Relaxed structures: P4/nmm PbClF(001) on P4/nmm LaSF(001)

1 cell of PbClF(001) on 1 of LaSF(001), with [010] along [100]; the film is strained by −1.2% and −1.2% in the plane and +1.8% along its normal. The learned potential PET-MAD placed the film on the substrate, for up to three pairs of terminations. DFT then relaxed up to 6 Å on each side of the interface, with the rest of the substrate held and the rest of the film rigid, and the same atoms of each slab alone.

The interface (6 Cl, 12 F, 6 La, 6 Pb and 6 S atoms), relaxed in r2SCAN+rVV10:
36
Lattice="4.0386 0 0 0 4.0386 0 0 0 56" pbc="T T F"
S 2.022 0.001 7.578
La 0.004 2.014 8.473
F 2.022 2.016 10.088
F 0.006 4.034 10.09
La 2.022 4.037 11.695
S 0 2.019 12.518
S 2.019 0 14.624
La 0 2.019 15.446
F 0 0 17.037
F 2.019 2.019 17.037
La 2.019 0 18.628
S 0 2.019 19.451
S 2.019 0 21.556
La 0 2.02 22.381
F 0 0.002 23.973
F 2.02 2.021 23.973
La 2.02 0.002 25.566
S 0.001 2.022 26.425
Cl 2.02 0.005 28.542
Pb 0.001 2.025 29.56
F 0.004 0.005 31.064
F 2.019 2.026 31.065
Pb 2.023 0.007 32.571
Cl 0.004 2.028 33.643
Cl 2.023 0.007 35.81
Pb 0.004 2.027 36.882
F 0.004 0.009 38.39
F 2.022 2.027 38.385
Pb 2.023 0.008 39.893
Cl 0.004 2.028 40.966
Cl 2.023 0.007 43.133
Pb 0.005 2.029 44.219
F 0.006 0.01 45.722
F 2.026 2.03 45.731
Pb 2.019 0.003 47.243
Cl 0.007 2.031 48.361

The strained slab of P4/nmm PbClF(001) alone (6 Cl, 6 F and 6 Pb atoms), relaxed in r2SCAN+rVV10:
18
Lattice="4.0386 0 0 0 4.0386 0 0 0 33.6" pbc="T T F"
Cl 2.026 0.02 6.867
Pb 0.004 2.033 7.977
F 0.003 0.015 9.477
F 2.023 2.033 9.475
Pb 2.022 0.015 10.977
Cl 0.003 2.033 12.056
Cl 2.022 0.013 14.223
Pb 0.002 2.033 15.295
F 0.003 0.014 16.803
F 2.021 2.033 16.797
Pb 2.022 0.014 18.306
Cl 0.003 2.033 19.378
Cl 2.022 0.013 21.546
Pb 0.003 2.034 22.632
F 0.005 0.016 24.134
F 2.024 2.036 24.144
Pb 2.018 0.008 25.656
Cl 0.006 2.037 26.774
